Relaxed structures: amorphous Ge38Sb9Te53

A learned potential made each cell by melting and quenching, and DFT then relaxed it at 0 K.

A cell of the glass, with its volume free (Ge37Sb8Te52), relaxed in r2SCAN+rVV10:
97
Lattice="14.5212 0 0 0 14.5212 0 0 0 14.5212" pbc="T T T"
Te 12.921 9.36 0.017
Ge 10.595 12.652 0.142
Te 4.374 14.228 0.166
Te 2.517 8.806 0.315
Sb 7.319 10.51 0.354
Te 0.202 12.924 0.595
Sb 13.18 2.788 0.948
Te 7.049 7.127 0.863
Te 10.707 0.703 0.993
Te 6.228 2.723 1.18
Te 9.909 4.305 1.368
Te 13.847 5.607 1.468
Sb 1.863 0.441 1.693
Te 10.798 8.359 1.725
Ge 0.337 9.07 1.917
Ge 5.974 5.176 2.261
Te 3.399 5.439 2.702
Te 10.188 11.647 2.73
Ge 0.9 11.391 2.781
Te 7.113 14.001 2.798
Ge 8.992 1.565 3.019
Ge 11.568 6.102 3.131
Ge 12.074 13.872 3.174
Te 14.136 1.575 3.408
Ge 0.683 7.18 3.686
Ge 4.698 8.088 3.731
Te 3.041 13.179 3.813
Sb 4.971 0.848 4.55
Te 8.915 6.994 4.472
Te 6.495 10.324 4.467
Ge 6.967 5.275 4.604
Te 12.858 8.103 4.711
Te 2.378 9.327 4.651
Te 13.723 11.936 4.793
Sb 8.57 12.787 4.889
Te 10.471 0.514 5.14
Te 12.025 4.006 5.43
Ge 1.059 3.623 5.522
Ge 0.985 13.821 5.62
Te 7.657 3.035 5.786
Te 5.14 6.668 6.03
Ge 4.651 11.61 6.086
Te 3.622 2.972 6.334
Te 9.968 10.038 6.354
Ge 7.023 8.739 6.69
Te 5.946 13.933 6.752
Ge 9.779 4.302 6.859
Sb 12.577 6.378 6.951
Te 1.281 5.916 7.208
Sb 9.65 7.044 7.32
Ge 1.983 9.694 7.281
Te 14.509 1.886 7.474
Te 2.153 12.373 7.735
Te 12.539 13.197 7.874
Ge 11.799 10.679 7.971
Te 14.022 9.225 8.297
Ge 2.607 1.431 8.353
Te 5.437 10.234 8.465
Te 10.628 2.747 8.918
Ge 0.203 4.183 8.881
Ge 3.451 8.389 9.045
Te 8.751 13.886 9.396
Te 6.26 2.831 9.553
Ge 0.182 11.649 9.562
Te 6.918 6.871 9.894
Ge 12.329 4.537 10.134
Ge 11.103 13.119 10.1
Te 2.348 3.481 10.28
Te 10.918 6.807 10.269
Ge 8.597 3.577 10.541
Te 11.185 10.524 10.54
Te 2.296 10.211 10.827
Te 5.275 13.646 10.806
Ge 7.689 9.819 10.913
Ge 4.776 7.474 11.302
Ge 7.621 12.395 11.285
Te 1.613 14.169 11.269
Ge 0.319 2.026 11.585
Ge 8.733 5.884 11.65
Ge 6.085 1.523 11.808
Te 0.31 6.569 11.976
Te 12.219 14.293 12.115
Ge 14.217 12.475 12.176
Te 8.72 1.768 12.513
Te 11.821 3.807 12.632
Te 5.518 9.913 12.687
Ge 3.555 12.587 12.677
Ge 0.687 9.118 12.751
Te 4.582 5.376 12.859
Te 9.303 9.527 13.153
Ge 4.402 2.219 13.629
Ge 12.54 6.39 13.571
Te 7.968 13.193 13.897
Ge 7.965 4.02 14.011
Te 1.268 2.671 14.079
Sb 2.217 5.869 14.437
Ge 9.708 6.683 14.375

A cell of the glass, with its volume free (Ge38Sb10Te53), relaxed in r2SCAN+rVV10:
101
Lattice="14.8637 0 0 0 14.8637 0 0 0 14.8637" pbc="T T T"
Te 10.3 1.431 0.608
Te 2.786 5.369 0.574
Te 10.174 9.561 0.726
Te 9.722 5.274 0.977
Ge 7.66 0.555 1.073
Ge 11.386 7.271 1.132
Te 0.569 10.47 1.181
Te 12.778 13.201 1.169
Te 8.542 12.818 1.356
Te 1.422 1.138 1.478
Te 4.853 13.814 2.09
Te 5.562 3.192 2.199
Te 6.998 7.207 2.293
Ge 2.747 3.31 2.843
Sb 8.474 9.499 2.958
Te 3.906 10.167 2.96
Ge 12.107 11.441 3.134
Ge 10.877 0.786 3.159
Ge 10.249 13.206 3.404
Ge 2.669 14.673 3.378
Sb 6.889 1.084 3.638
Te 12.095 6.872 3.602
Ge 5.884 11.993 3.861
Sb 13.422 0.947 3.969
Te 0.357 4.928 4.144
Ge 5.322 8.195 4.073
Te 9.315 2.437 4.494
Ge 7.032 4.74 4.494
Ge 9.986 8.022 4.629
Te 0.455 8.994 4.687
Ge 1.609 12.916 4.901
Te 13.654 12.874 4.993
Te 3.011 1.644 5.232
Te 4.473 5.953 5.158
Ge 2.522 10.568 5.242
Te 8.601 13.094 5.439
Ge 0.122 2.832 5.988
Te 4.641 12.977 6.03
Te 8.718 6.305 6.116
Sb 1.397 6.54 6.19
Te 6.414 9.348 6.181
Ge 12.23 0.894 6.398
Te 11.065 9.48 6.552
Te 12.263 3.632 6.758
Sb 14.033 10.428 6.911
Te 6.39 3.492 6.985
Ge 6.565 0.675 7.146
Ge 11.86 6.827 7.101
Sb 1.896 14.213 7.248
Ge 4.017 10.574 7.352
Sb 10.571 13.795 7.432
Ge 5.758 6.885 7.511
Ge 8.984 3.285 7.919
Te 1.789 3.937 7.968
Te 14.249 0.482 8.06
Te 14.33 7.528 8.245
Te 1.375 11.575 8.414
Ge 8.753 9.397 8.675
Te 8.818 0.64 8.837
Te 3.435 7.638 8.835
Te 4.727 0.628 9.157
Te 7.667 11.883 9.18
Ge 12.492 4.138 9.379
Ge 14.79 5.115 9.391
Te 10.856 6.17 9.524
Ge 12.541 10.826 9.849
Te 7.301 7.613 10.335
Te 7.754 3.813 10.363
Ge 4.892 8.473 10.843
Te 12.187 13.354 10.829
Te 11.618 2.256 10.928
Ge 5.76 2.16 10.994
Te 10.404 9.601 10.98
Ge 1.494 13.914 11.064
Te 0.582 1.681 11.27
Sb 4.667 11.146 11.35
Te 3.94 4.11 11.446
Te 14.413 9.675 11.48
Ge 8.862 11.752 11.491
Te 0.809 6.176 11.694
Ge 13.117 7.286 12.065
Ge 9.953 13.95 12.102
Ge 9.132 2.653 12.473
Te 3.73 14.182 12.616
Ge 13.282 1.456 12.987
Ge 2.386 2.565 12.971
Ge 7.681 8.097 13.041
Te 6.874 10.963 13.126
Te 9.039 5.318 13.186
Te 14.848 13.317 13.251
Te 6.634 1.322 13.357
Te 5.035 7.46 13.368
Te 2.94 10.277 13.435
Ge 1.014 4.416 13.759
Ge 5.146 4.765 13.891
Sb 13.472 10.794 14.081
Ge 3.858 1.217 14.603
Te 13.613 3.612 14.645
Ge 10.567 13.735 14.627
Te 13.65 7.576 14.754
Sb 2.251 12.611 14.814

A cell of the glass, with its volume free (Ge37Sb8Te51), relaxed in r2SCAN+rVV10:
96
Lattice="14.4114 0 0 0 14.4114 0 0 0 14.4114" pbc="T T T"
Te 10.631 7.573 -0.001
Te 4.886 1.145 0.057
Ge 12.771 2.303 0.515
Ge 8.511 8.939 0.582
Ge 4.605 10.44 0.973
Ge 6.837 7.294 1.218
Ge 6.734 2.913 1.324
Ge 11.866 10.355 1.504
Te 0.612 3.437 1.627
Te 1.972 10.493 1.61
Ge 1.133 8.004 1.812
Te 10.652 2.486 2.129
Te 4.565 4.371 2.218
Ge 9.185 13.011 2.176
Te 1.178 0.783 2.446
Te 8.271 5.679 2.694
Ge 13.298 8.487 2.65
Te 9.218 10.274 2.734
Te 4.53 12.827 2.685
Ge 4.004 1.589 2.825
Te 5.201 8.453 2.863
Te 12.843 12.55 2.901
Te 12.362 6.081 3.045
Ge 7.052 13.544 3.54
Te 2.178 6.584 3.754
Te 6.798 1.688 3.877
Ge 0.129 4.521 4.23
Ge 6.855 10.136 4.431
Ge 10.228 7.432 4.453
Ge 2.716 12.199 4.605
Te 10.299 13.038 4.647
Ge 6.505 6.313 4.713
Ge 0.137 11.634 4.787
Te 12.719 2.249 4.93
Ge 14.099 9.206 4.851
Te 2.63 3.107 5.206
Te 3.581 9.933 5.683
Ge 1.541 7.991 6.025
Te 11.734 9.258 5.993
Te 7.649 12.733 6.023
Sb 0.902 0.831 6.051
Te 7.831 4.253 6.087
Te 7.767 8.322 6.119
Ge 10.214 5.588 6.291
Te 3.68 13.869 6.438
Ge 11.955 3.84 6.841
Te 4.157 6.407 7.016
Te 14.123 12.59 7.136
Te 13.983 5.594 7.263
Sb 8.199 0.904 7.625
Ge 2.351 3.984 7.832
Te 10.921 0.046 7.913
Ge 5.947 4.728 7.912
Sb 2.962 11.474 8.208
Ge 12.524 7.929 8.394
Te 4.725 2.424 8.488
Te 0.728 1.718 8.708
Te 10.204 6.52 8.696
Te 1.21 9.062 9.08
Te 5.431 10.205 9.103
Sb 11.948 2.406 9.192
Te 11.575 10.707 9.512
Te 9.019 3.21 9.619
Ge 3.907 7.404 9.593
Te 7.101 13.833 9.759
Ge 14.013 4.756 9.977
Te 6.246 5.646 10.331
Sb 14.23 11.411 10.425
Ge 10.476 13.069 10.643
Te 2.182 5.328 10.656
Ge 5.496 3.112 11.025
Te 2.884 12.843 11.025
Te 8.251 8.646 11.12
Ge 7.597 1.608 11.151
Te 12.906 6.876 11.219
Te 12.911 14.221 11.335
Ge 4.611 10.973 11.467
Ge 0.97 7.878 11.68
Ge 9.691 6.427 12.122
Ge 11.588 9.495 12.101
Te 1.366 1.987 12.477
Ge 3.77 2.979 12.915
Te 11.916 3.813 12.947
Te 3.63 8.934 12.897
Ge 8.188 10.382 13.04
Te 6.34 12.238 12.968
Te 14.073 10.28 13.071
Te 8.863 0.679 13.239
Te 7.848 4.617 13.317
Sb 5.578 6.808 13.286
Te 10.406 11.733 13.26
Ge 9.742 2.979 14.108
Ge 3.686 5.119 14.243
Te 1.205 6.212 14.22
Sb 13.049 14.046 14.151
Sb 1.553 14.139 14.167

A cell of the glass, with its volume free (Ge38Sb8Te53), relaxed in r2SCAN+rVV10:
99
Lattice="14.748 0 0 0 14.748 0 0 0 14.748" pbc="T T T"
Te 5.211 4.402 0.079
Te 8.761 8.19 0.245
Ge 13.834 3.726 0.296
Te 8.788 13.819 0.637
Ge 1.547 8.706 0.778
Ge 3.573 10.905 0.79
Te 5.135 8.42 1.047
Te 1.412 12.9 1.121
Te 5.226 13.07 1.09
Ge 14.008 6.038 1.156
Te 11.988 10.432 1.186
Ge 10.566 2.322 1.803
Te 9.337 4.607 1.812
Te 1.83 6.112 1.84
Te 2.309 1.917 1.929
Ge 7.224 7.101 2.313
Te 13.139 2.429 2.408
Sb 4.369 3.687 2.831
Sb 8.01 11.088 2.794
Te 6.62 1.806 2.908
Ge 14.275 12.172 2.983
Ge 10.665 11.487 3.229
Ge 2.99 13.785 3.163
Te 11.736 13.883 3.248
Ge 12.805 8.872 3.298
Te 12.596 6.205 3.418
Ge 9.483 0.75 3.493
Te 0.67 9.512 3.55
Te 3.641 11.177 4.243
Te 7.955 8.74 4.302
Sb 0.803 6.327 4.723
Te 7.539 13.038 4.816
Te 0.732 13.787 4.901
Te 11.705 10.217 5.277
Te 3.703 6.593 5.39
Ge 6.513 2.236 5.498
Te 0.346 3.572 5.457
Te 3.869 2.313 5.625
Te 10.402 1.813 5.827
Ge 1.311 11.194 5.779
Ge 5.482 11.941 5.958
Te 7.469 4.627 6.052
Ge 11.128 13.932 6.124
Ge 11.735 5.71 6.444
Ge 3.677 4.577 7.028
Te 13.946 7.293 7.139
Ge 2.929 9.444 7.334
Ge 7.081 0.73 7.438
Te 5.716 9.766 7.438
Te 9.95 7.564 7.487
Te 13.379 14.236 7.595
Te 4.892 13.873 7.704
Ge 1.4 3.939 7.816
Ge 9.286 14.263 7.914
Ge 5.919 4.58 8.146
Te 12.204 3.978 8.621
Te 1.556 1.452 8.727
Ge 14.395 5.37 8.89
Te 2.835 7.346 9.04
Te 2.352 11.518 9.062
Te 8.388 11.917 9.069
Te 13.018 10.569 9.185
Te 6.405 2.335 9.47
Ge 11.896 7.934 9.476
Ge 5.613 11.685 9.471
Te 6.539 6.688 9.609
Sb 9.254 5.756 9.736
Ge 12.568 0.008 9.997
Te 10.072 0.836 10.251
Ge 0.591 10.305 10.56
Ge 3.484 1.619 10.782
Sb 14.17 2.113 10.796
Te 3.206 4.282 10.995
Ge 1.408 7.982 11.07
Ge 12.625 12.465 11.105
Te 14.153 6.339 11.328
Ge 8.55 13.429 11.308
Te 9.946 7.954 11.375
Te 4.146 13.325 11.934
Te 6.211 9.89 12.042
Te 10.368 11.621 12.242
Ge 6.167 5.493 12.298
Te 8.584 4.406 12.599
Te 14.694 11.825 12.593
Te 1.334 1.032 12.751
Sb 3.595 10.692 12.777
Te 12.28 3.457 12.973
Te 2.901 7.47 13.221
Te 6.345 1.277 13.385
Ge 6.749 13.348 13.359
Ge 2.976 4.738 13.565
Ge 6.505 7.747 13.6
Sb 10.31 1.388 14.014
Te 12.677 14.567 14.01
Ge 4.004 0.18 14.201
Sb 10.385 5.93 14.226
Te 13.822 8.074 14.321
Ge 1.386 3.045 14.479
Ge 11.011 12.633 14.679

A cell of the glass, with its volume free (Ge38Sb10Te53), relaxed in r2SCAN+rVV10:
101
Lattice="14.9804 0 0 0 14.9804 0 0 0 14.9804" pbc="T T T"
Te 8.483 4.653 0.066
Ge 4.515 8.448 0.065
Te 12.251 12.85 0.078
Te 0.586 13.57 0.082
Te 11.322 1.871 0.345
Sb 3.858 4.506 0.254
Ge 7.35 0.478 0.393
Te 11.541 8.778 0.455
Ge 7.466 6.818 1.219
Ge 8.844 10.494 1.229
Ge 13.839 1.844 1.581
Te 6.048 2.48 1.57
Ge 6.531 11.55 1.565
Ge 11.049 4.529 1.758
Sb 3.926 0.617 1.997
Te 5.093 6.202 2.144
Sb 9.228 14.517 2.125
Te 4.377 10.167 2.153
Ge 10.92 7.018 2.401
Te 14.743 7.746 2.594
Te 13.657 4.279 2.758
Ge 1.124 10.119 2.842
Te 13.672 11.525 3.23
Ge 7.215 13.133 3.328
Te 8.605 7.779 3.358
Te 2.151 13.107 3.361
Te 2.477 2.011 4.049
Ge 5.406 14.634 3.985
Te 9.553 4.039 4.062
Ge 12.572 7.795 4.069
Ge 8.976 1.418 4.291
Te 1.92 5.584 4.448
Sb 13.319 0.64 4.595
Ge 14.908 13.408 4.748
Te 11.886 10.196 4.892
Ge 12.202 3.75 5.033
Ge 6.266 4.638 5.133
Te 6.551 1.553 5.346
Ge 3.783 3.937 5.324
Te 8.631 12.462 5.419
Ge 3.734 13.512 5.421
Te 1.44 9.739 5.506
Te 5.473 7.404 5.682
Ge 2.785 7.581 5.839
Te 4.682 11.145 5.878
Te 12.507 6.22 6.152
Te 14.913 1.964 6.531
Ge 9.926 0.969 6.649
Te 11.891 14.222 6.559
Ge 6.67 12.258 7.11
Ge 0.624 4.919 7.29
Te 0.295 12.719 7.284
Sb 2.448 14.546 7.605
Te 6.966 4.03 7.665
Te 3.067 3.5 7.933
Te 10.932 3.152 7.974
Ge 6.468 6.716 8.132
Te 13.464 9.379 8.206
Sb 6.084 14.659 8.179
Te 1.936 7.285 8.34
Ge 13.24 1.911 8.624
Te 9.357 9.059 8.569
Te 8.799 14.828 8.746
Ge 4.154 5.797 8.817
Ge 7.28 10.611 8.902
Te 5.039 9.244 9.145
Sb 11.382 11.026 9.06
Te 3.436 12.31 9.222
Ge 13.281 14.553 9.709
Te 14.481 3.989 9.795
Ge 12.387 5.763 10.12
Ge 9.615 2.986 10.65
Ge 14.508 9.424 10.719
Te 8.344 5.487 10.762
Sb 5.437 13.647 10.839
Sb 0.662 0.316 10.963
Te 1.028 12.49 11.079
Te 7.5 11.783 11.207
Te 11.217 0.042 11.432
Te 3.62 6.043 11.423
Ge 5.546 8.254 11.615
Te 14.241 6.932 11.705
Te 12.16 10.392 11.744
Te 11.639 4.109 12.218
Te 5.569 2.31 12.3
Ge 1.826 8.635 12.469
Te 8.064 1.33 12.901
Ge 9.737 5.837 12.944
Te 4.054 10.153 12.883
Sb 5.811 5.048 13.093
Ge 10.091 8.359 13.118
Ge 14.136 12.047 13.153
Ge 14.874 0.55 13.488
Ge 12.421 0.19 13.69
Te 7.68 8.792 14.347
Te 0.221 9.896 14.395
Te 9.485 12.499 14.403
Te 0.324 2.862 14.505
Ge 13.908 7.465 14.749
Te 2.193 6.964 14.804
Te 5.657 13.475 14.868
